Relaxed structures: amorphous Zr53Al36Ta11 oxide

A learned potential made each cell by melting and quenching, and DFT then relaxed it at 0 K.

A cell of the glass, with its volume free (Al12O64Ta4Zr18), relaxed in r2SCAN+rVV10:
98
Lattice="10.6046 0 0 0 10.6046 0 0 0 10.6046" pbc="T T T"
Zr 2.937 0.794 0.153
O 4.369 4.211 0.207
O 1.101 1.687 0.316
O 9.209 1.092 0.465
O 9.559 3.749 0.514
Al 0.155 5.043 0.503
O 1.783 7.316 0.702
O 9.653 6.392 0.884
O 7.536 8.256 0.855
Al 7.894 4.248 0.966
O 2.001 9.776 1.053
O 7.06 2.762 1.234
O 6.618 10.552 1.268
O 1.693 4.776 1.356
O 10.169 9.308 1.435
O 4.545 8.994 1.718
Al 2.933 8.228 1.79
Zr 10.281 2.181 1.914
Zr 5.115 2.648 1.897
O 3.769 1.083 2.011
O 3.598 6.531 2.035
Zr 8.333 9.682 2.299
O 7.597 5.148 2.405
Al 0.795 9.844 2.647
O 4.111 3.984 2.912
O 8.93 1.094 3.021
O 10.053 3.95 3.017
Zr 9.202 5.971 2.968
O 0.899 0.989 3.143
Ta 2.764 5.256 3.142
O 2.112 8.814 3.315
Zr 5.129 10.294 3.285
O 8.393 7.73 3.377
O 5.746 1.685 3.639
O 1.788 3.493 3.791
O 0.857 5.902 3.841
O 10.046 9.548 3.91
O 7.036 9.783 3.921
O 3.74 0.469 4.638
O 4.539 8.734 4.641
Zr 9.905 0.703 4.841
O 3.421 5.716 4.844
Ta 0.396 4.346 4.902
Zr 2.596 2.062 4.963
O 9.048 5.18 5.027
O 9.896 2.771 5.24
O 6.521 3.929 5.227
Zr 2.637 9.385 5.235
Zr 7.925 8.325 5.259
Al 5.776 2.254 5.369
Al 8.208 3.452 5.568
O 6.398 6.906 5.585
O 1.309 0.491 5.687
O 7.661 1.696 5.674
O 4.181 3.095 5.668
Zr 5.068 5.277 5.978
O 1.309 8.289 6.125
Al 5.201 8.24 6.234
O 1.63 3.389 6.266
O 9.332 7.493 6.438
O 9.144 10.074 6.378
O 6.623 9.242 6.607
O 0.255 5.274 6.802
Al 9.127 5.741 6.803
O 5.498 1.237 6.936
O 4.246 7.035 7.121
O 3.887 9.466 7.138
O 8.428 4.049 7.196
Zr 7.415 0.415 7.265
Zr 0.02 8.839 7.43
O 5.638 4.685 7.849
Al 4.495 0.256 8.145
Ta 1.204 4.089 8.053
O 8.286 6.1 8.294
Al 3.431 8.102 8.39
Al 7.319 4.533 8.511
O 0.278 2.645 8.628
O 3.013 4.447 8.59
O 8.662 0.979 8.718
O 3.4 1.604 8.68
O 1.673 8.049 8.655
O 6.197 10.558 9.049
O 6.797 2.908 9.129
Zr 4.688 3.207 9.066
O 0.475 10.294 9.052
O 6.589 7.841 9.203
O 9.574 8.112 9.241
O 0.874 5.33 9.538
Al 10.316 1.216 9.584
O 3.864 9.824 9.61
O 4.098 7.299 9.9
Ta 8.103 7.079 9.989
Zr 7.261 1.324 10.344
O 7.317 5.249 10.264
Zr 0.63 8.638 10.403
Zr 2.991 5.712 10.481
O 4.978 1.742 10.584
Zr 5.648 9.001 10.551

A cell of the glass, with its volume free (Al12O64Ta4Zr18), relaxed in r2SCAN+rVV10:
98
Lattice="10.6674 0 0 0 10.6674 0 0 0 10.6674" pbc="T T T"
O 2.187 5.224 0.093
O 3.169 9.546 0.15
O 4.257 3.616 0.167
O 8.568 5.001 0.156
Al 2.476 0.564 0.449
O 1.878 2.224 0.503
O 6.395 9.903 0.929
O 1.289 7.436 0.977
Zr 5.444 2.479 1.097
O 4.634 7.416 1.079
Zr 0.341 9.197 1.051
O 4.141 0.871 1.241
O 0.247 3.979 1.174
O 9.068 9.546 1.165
O 7.606 7.267 1.344
O 7.728 2.844 1.459
O 5.891 4.984 1.516
Zr 4.536 9.479 1.702
O 1.478 0.123 1.91
Zr 1.224 5.62 2.049
Zr 8.116 5.274 2.178
Zr 0.949 2.317 2.372
Ta 7.688 9.055 2.386
O 3.334 5.63 2.482
O 9.916 6.261 2.583
Ta 5.121 6.361 2.641
O 9.791 1.655 2.815
O 5.921 2.101 3.102
O 5.848 8.416 3.088
Ta 7.975 1.988 3.248
O 0.415 8.991 3.198
O 7.652 0.108 3.265
O 1.607 3.96 3.412
O 3.306 9.4 3.406
O 6.824 6.083 3.609
O 8.61 3.967 3.666
Al 1.686 10.25 3.694
O 8.516 8.154 3.772
Al 10.243 7.528 3.852
O 1.918 1.448 3.952
O 1.353 6.503 4.061
O 4.721 4.236 4.191
O 4.386 6.801 4.478
Zr 2.892 4.951 4.585
Al 3.785 8.442 4.829
Zr 5.274 2.584 5.035
O 7.446 2.389 5.124
Zr 6.594 7.38 5.311
Al 8.347 3.966 5.427
O 1.695 10.351 5.517
O 4.137 0.964 5.63
O 10.178 7.327 5.62
Al 2.28 1.412 5.71
O 5.161 9.067 5.734
Al 1.181 6.861 5.929
O 2.466 8.047 5.864
O 7.379 5.312 5.978
O 3.054 3.16 6.061
O 9.757 3.723 6.347
O 1.77 5.286 6.339
O 7.83 8.49 6.316
O 5.72 3.4 6.884
Al 1.585 9.248 6.914
O 5.59 6.745 6.969
O 1.058 1.711 7.078
Zr 4.887 10.483 7.194
Zr 0.745 3.819 7.356
Zr 9.338 8.052 7.453
O 10.534 9.831 7.47
O 6.7 0.628 7.732
O 0.92 7.604 7.653
Al 3.753 3.287 7.813
Ta 6.454 5.327 7.762
O 2.96 9.761 7.947
O 8.313 6.3 8.113
O 4.455 1.72 8.273
Al 6.196 2.264 8.31
O 4.608 4.735 8.486
Zr 0.004 0.782 8.647
O 7.461 3.58 8.609
O 2.283 3.417 8.738
O 0.367 5.12 8.913
O 5.296 9.474 9.009
O 8.026 8.783 9.067
O 3.28 7.158 9.323
Al 3.691 8.842 9.291
O 10.481 2.79 9.367
O 8.832 0.906 9.521
O 6.261 6.164 9.609
Zr 1.233 6.746 9.553
Zr 7.092 10.37 9.656
O 10.13 7.726 9.917
O 6.493 1.835 10.112
Zr 8.178 6.912 10.078
O 0.973 10.554 10.131
Zr 8.567 3.002 10.159
Al 1.295 3.685 10.234
Zr 4.363 5.574 10.375

A cell of the glass, with its volume free (Al13O65Ta3Zr19), relaxed in r2SCAN+rVV10:
100
Lattice="10.5366 0 0 0 10.5366 0 0 0 10.5366" pbc="T T T"
O 2.495 4.925 0.034
Al 1.558 3.374 0.369
O 8.752 0.422 0.478
Al 6.042 6.623 0.465
Zr 9.964 7.826 0.519
O 4.136 0.433 0.636
O 6.443 1.55 0.589
Al 8.124 2.082 0.628
O 0.728 1.744 0.693
Zr 7.083 9.763 0.868
Ta 2.718 6.522 0.976
O 8.924 6.114 1.084
O 3.143 8.489 1.125
O 8.708 3.606 1.31
O 4.382 3.142 1.509
O 6.206 7.979 1.53
O 0.925 6.493 1.697
O 6.405 5.527 1.784
O 0.372 9.133 1.815
O 1.203 3.731 2.09
O 8.494 8.713 2.195
Zr 4.737 1.309 2.335
Zr 10.097 4.945 2.384
O 2.615 0.851 2.586
O 3.506 5.882 2.657
O 6.127 10.384 2.71
Zr 0.732 1.759 2.861
Zr 2.141 9.428 2.884
O 9.209 0.913 2.962
Zr 5.309 4.39 3.008
Zr 7.348 7.075 3.088
Al 9.726 9.681 3.117
O 6.436 2.738 3.174
O 9.22 6.311 3.68
O 9.753 3.328 3.766
O 0.693 10.451 3.892
Zr 8.056 2.113 4.193
O 3.738 9.193 4.164
O 6.402 5.601 4.341
O 4.538 1.285 4.407
Al 2.929 5.574 4.381
O 1.507 7.813 4.374
O 3.849 4.022 4.544
O 1.67 2.457 4.589
O 6.317 8.086 4.61
O 1.205 5.259 4.663
O 9.357 8.829 4.676
Zr 5.588 9.986 4.757
Al 3.365 2.376 5.107
O 7.423 0.404 5.157
O 3.901 6.725 5.41
Zr 10.291 7.02 5.423
Al 2.91 8.201 5.386
Zr 0.289 3.624 5.568
Al 5.815 6.712 5.807
O 7.55 3.234 5.86
O 9.52 1.804 5.958
O 9.563 5.108 6.005
Zr 8.987 10.107 6.27
Al 7.732 4.949 6.359
O 7.792 6.744 6.366
O 2.273 9.336 6.55
O 3.135 1.751 6.726
O 4.882 9.972 6.671
O 5.886 5.063 6.773
O 1.184 6.776 7.105
O 9.853 8.469 7.144
O 7.407 9.464 7.445
O 1.049 3.561 7.487
Al 3.306 10.516 7.495
Ta 8.247 2.341 7.587
O 5.665 7.341 7.644
O 6.714 1.451 7.944
O 9.275 0.69 8.033
Al 2.091 2.25 8.031
O 8.185 4.28 7.995
O 3.276 5.319 8.028
Al 5.928 10.34 8.112
Zr 1.282 8.545 8.215
Zr 7.848 7.631 8.255
O 1.45 0.64 8.352
Ta 5.058 5.596 8.424
O 4.448 0.823 8.664
Zr 1.337 5.422 8.683
O 3.12 9.194 8.87
O 9.613 6.452 9.062
O 5.495 3.95 9.307
O 8.751 2.566 9.551
O 2.684 2.696 9.623
O 6.944 6.126 9.563
Zr 10.378 0.689 9.738
O 0.111 9.284 9.704
O 5.788 9.437 9.747
O 1.559 7.163 9.807
Zr 8.74 4.771 9.945
Zr 4.718 2.26 10.006
O 0.209 4.263 10.025
O 8.219 8.47 10.145
O 4.451 6.572 10.285
Al 4.028 9.436 10.33

A cell of the glass, with its volume free (Al12O64Ta4Zr18), relaxed in r2SCAN+rVV10:
98
Lattice="10.4905 0 0 0 10.4905 0 0 0 10.4905" pbc="T T T"
O 8.887 7.852 0.136
Al 5.327 5.469 0.221
Zr 2.372 4.844 0.373
O 4.306 9.757 0.363
O 0.717 6.06 0.616
O 6.063 3.763 0.836
Al 4.675 2.63 0.908
Al 9.975 4.718 1.013
Al 1.544 2.201 1.101
O 8.601 3.363 1.227
O 7.23 10.052 1.278
O 10.469 1.236 1.427
O 3.117 3.185 1.431
O 3.876 5.767 1.458
Zr 7.507 8.004 1.629
O 0.163 9.004 1.621
O 6.442 6.114 1.679
O 2.339 0.725 1.841
Zr 8.39 1.252 1.793
O 0.793 3.759 1.81
O 4.974 1.397 2.098
O 8.984 5.67 2.098
O 5.308 8.204 2.423
Zr 4.179 9.974 2.39
Zr 7.324 4.384 2.618
Ta 0.861 10.328 2.756
O 2.475 9.043 2.99
O 7.177 2.338 3.09
Ta 4.758 6.463 3.067
O 9.239 0.278 3.416
O 8.265 7.733 3.44
O 5.344 4.54 3.62
Al 9.449 6.252 3.754
O 0.607 5.599 3.866
Zr 1.021 3.706 4.002
Zr 5.277 1.939 4.095
O 3.246 6.685 4.127
O 9.619 3.244 4.228
O 5.31 10.404 4.158
O 0.968 1.26 4.254
O 3.347 2.669 4.366
O 8.01 5.191 4.379
O 0.447 9.189 4.471
O 5.812 6.769 4.674
Zr 2.153 8.198 5.046
Ta 9.737 0.133 5.309
O 2.977 10.111 5.281
O 9.52 6.834 5.498
Zr 7.572 7.485 5.527
O 6.456 3.027 5.551
Zr 8.458 3.66 5.791
O 8.5 9.371 5.775
Zr 2.461 1.529 5.85
Zr 5.257 4.958 5.871
O 1.304 3.322 6.009
O 4.658 1.331 6.192
O 8.793 1.57 6.264
Zr 4.725 9.733 6.403
O 1.457 6.866 6.486
O 0.694 0.235 6.721
O 6.922 5.516 6.659
O 6.115 8.334 6.692
O 3.316 8.295 6.791
Al 5.991 2.202 7.101
O 9.737 4.468 7.103
O 4.337 6.071 7.303
Zr 10.187 6.431 7.324
O 4.914 3.535 7.453
O 8.237 7.26 7.737
O 6.648 0.713 7.828
O 2.562 2.206 7.844
Al 2.744 6.797 7.807
O 7.594 3.006 7.997
Al 8.395 1.276 8.133
Zr 0.847 3.449 8.079
Zr 6.119 6.938 8.293
O 4.385 10.003 8.403
Al 0.348 0.236 8.475
O 1.62 5.345 8.5
O 10.103 1.895 8.586
O 10.406 8.002 8.627
O 9.128 10.18 8.623
Al 3.862 3.013 8.744
Al 8.611 8.523 8.953
O 6.855 8.788 9.301
O 2.533 7.686 9.428
O 6.77 5.219 9.477
Al 3.176 9.367 9.51
O 1.524 10.055 9.594
Zr 5.995 0.041 9.782
O 4.753 1.889 9.789
Ta 7.736 3.644 9.839
O 4.036 4.464 9.758
O 9.44 4.483 9.754
O 5.088 7.02 9.906
O 1.614 3.064 9.994
O 7.61 1.604 10.141
Zr 0.623 7.971 10.48

A cell of the glass, with its volume free (Al12O64Ta4Zr18), relaxed in r2SCAN+rVV10:
98
Lattice="10.6705 0 0 0 10.6705 0 0 0 10.6705" pbc="T T T"
O 1.051 4.523 0.028
O 9.785 10.451 0.026
O 7.641 2.023 0.137
Zr 4.919 0.191 0.243
O 5.778 4.701 0.176
Al 6.738 8.207 0.245
Zr 1.065 9.333 0.195
O 5.146 7.468 0.251
O 6.872 10.014 0.355
O 3.053 10.144 0.491
Zr 8.396 0.436 1.281
Ta 4.585 5.855 1.252
Zr 6.654 3.296 1.484
O 10.565 8.101 1.507
O 5.059 1.889 1.643
Zr 9.108 6.618 1.714
O 7.326 7.611 1.779
Zr 1.15 4.376 2.019
O 2.835 5.626 2.043
O 7.999 4.648 2.144
O 1.226 10.314 2.072
O 2.256 2.691 2.153
O 4.853 9.765 2.159
Al 3.082 9.911 2.328
O 10.426 2.811 2.599
O 5.285 4.443 2.64
O 4.861 7.042 2.723
O 7.771 1.986 2.814
O 2.385 8.319 2.793
O 7.637 9.93 2.798
Al 3.815 2.197 2.851
O 10.271 5.349 2.864
O 9.836 0.124 3.233
Zr 0.976 1.331 3.224
O 3.098 0.687 3.378
Zr 6.013 8.672 3.354
Zr 0.426 8.852 3.456
Zr 8.918 3.769 3.783
O 9.493 7.683 3.775
Zr 3.108 6.656 3.866
O 3.911 3.152 4.323
O 1.848 4.951 4.319
Ta 8.115 0.354 4.38
Al 5.332 4.275 4.533
O 6.197 10.584 4.649
O 7.155 4.267 4.829
O 4.268 8.414 4.813
O 6.906 7.578 4.893
O 4.569 5.832 5.043
O 1.452 10.064 4.965
O 8.954 1.916 5.113
O 1.177 2.225 5.064
O 1.603 7.544 5.113
Al 8.586 7.907 5.255
Al 2.495 3.584 5.426
O 10.062 4.308 5.537
O 8.709 9.682 5.512
Al 2.797 8.91 5.78
Zr 0.582 5.904 6.003
Al 1.929 0.802 6.085
Al 5.291 10.486 6.159
O 5.273 3.81 6.322
Zr 5.413 7.119 6.417
O 9.585 7.074 6.408
O 3.503 10.503 6.353
O 2.862 2.247 6.672
Zr 10.083 2.58 6.813
Al 6.946 4.35 6.773
O 2.147 4.821 6.785
O 6.01 9.05 6.924
O 0.273 0.641 6.952
O 6.01 1.17 7.05
O 7.27 6.06 7.179
O 3.372 7.936 7.195
O 8.224 3.254 7.287
Zr 4.536 2.464 7.683
O 0.293 5.844 8.161
O 0.799 3.125 8.276
O 4.962 6.315 8.257
O 6.175 3.746 8.516
Zr 8.956 6.862 8.477
O 9.841 8.674 8.515
Al 6.614 9.415 8.519
O 7.886 10.593 8.48
Ta 10.062 10.565 8.593
O 9.444 1.751 8.691
Zr 7.373 1.935 8.708
O 3.491 3.789 8.893
Ta 1.638 4.585 8.886
Zr 3.752 7.757 9.224
O 1.143 10.498 9.22
Al 4.925 4.856 9.257
O 7.323 7.982 9.271
O 5.006 9.47 9.308
O 5.26 1.532 9.474
O 1.924 7.855 9.919
O 3.54 5.789 10.22
O 9.092 6.292 10.423

A cell of the glass, with its volume free (Al12O64Ta4Zr18), relaxed in r2SCAN+rVV10:
98
Lattice="10.5464 0 0 0 10.5464 0 0 0 10.5464" pbc="T T T"
O 10.132 6.853 0.021
O 1.911 10.088 0.414
O 5.835 2.393 0.461
O 6.476 9.932 0.684
Zr 0.952 8.066 0.751
Al 1.976 1.182 1.006
O 0.371 1.862 0.954
O 9.804 9.375 0.985
Zr 6.883 6.229 1.148
O 5.197 7.66 1.135
O 8.641 0.98 1.381
Zr 4.074 3.249 1.414
Zr 3.56 6.305 1.493
O 10.189 4.325 1.627
Zr 6.565 1.215 1.912
O 5.338 5.015 1.941
O 7.753 8.026 2.188
O 1.744 7.033 2.32
O 2.856 1.699 2.409
Ta 9.78 2.622 2.374
O 2.785 4.559 2.394
Al 9.135 10.122 2.554
O 7.923 2.897 2.732
Zr 5.921 8.803 2.832
O 5.047 0.055 2.926
O 5.219 2.558 3.013
O 7.526 5.688 3.042
O 10.419 0.658 3.217
O 4.391 7.625 3.442
O 7.507 10.489 3.458
Zr 1.192 5.119 3.593
O 9.82 8.923 3.731
O 0.381 3.191 3.771
Zr 6.403 4.122 3.821
O 10.158 6.122 3.867
Zr 8.575 7.225 3.945
O 2.566 9.718 4.051
Zr 3.646 1.131 4.198
Ta 0.718 10.046 4.649
O 2.73 5.945 4.778
O 6.838 8.247 4.814
O 6.74 2.247 5.006
Zr 3.185 7.919 4.999
Al 6.797 0.489 5.085
O 1.637 1.181 5.096
O 5.142 4.826 5.116
O 3.599 2.799 5.281
O 9.482 1.869 5.427
O 1.172 8.167 5.404
Al 0.6 2.585 5.512
O 8.04 4.556 5.461
O 5.086 0.147 5.702
O 1.3 4.287 5.715
Al 8.117 2.865 5.841
Ta 3.421 4.536 5.995
O 9.032 7.196 6.068
O 0.021 10.027 6.444
O 7.844 10.444 6.365
Al 8.423 5.632 6.785
Zr 7.418 8.503 6.843
O 3.747 8.608 6.798
O 4.144 6.005 7.125
Zr 0.183 7.899 7.207
O 0.315 2.639 7.302
O 7.007 6.459 7.382
Zr 9.517 0.995 7.489
O 8.06 2.509 7.518
Al 0.842 4.416 7.617
O 1.475 6.353 7.585
O 2.772 3.891 7.742
Ta 4.605 10.429 7.711
O 2.87 0.529 7.932
O 9.676 5.179 7.905
Al 5.603 5.759 8.119
O 9.024 8.655 8.235
O 6.183 9.156 8.294
O 5.581 1.271 8.4
O 5.866 4.097 8.402
Zr 3.14 7.39 8.465
O 1.363 8.692 8.696
O 0.256 0.634 9.14
Zr 6.901 2.684 9.196
Al 1.838 10.334 9.154
O 8.311 0.563 9.303
O 4.95 6.871 9.298
O 3.997 9.287 9.338
Al 2.648 3.702 9.481
O 0.988 4.262 9.461
O 8.944 2.9 10.035
Al 5.525 8.484 10.005
O 7.185 7.633 10.148
Zr 8.317 9.204 10.144
Zr 9.715 4.855 10.172
Al 9.642 1.312 10.352
O 2.894 2.241 10.447
O 7.67 5.003 10.42
O 3.656 4.72 10.515
O 2.576 7.171 10.471
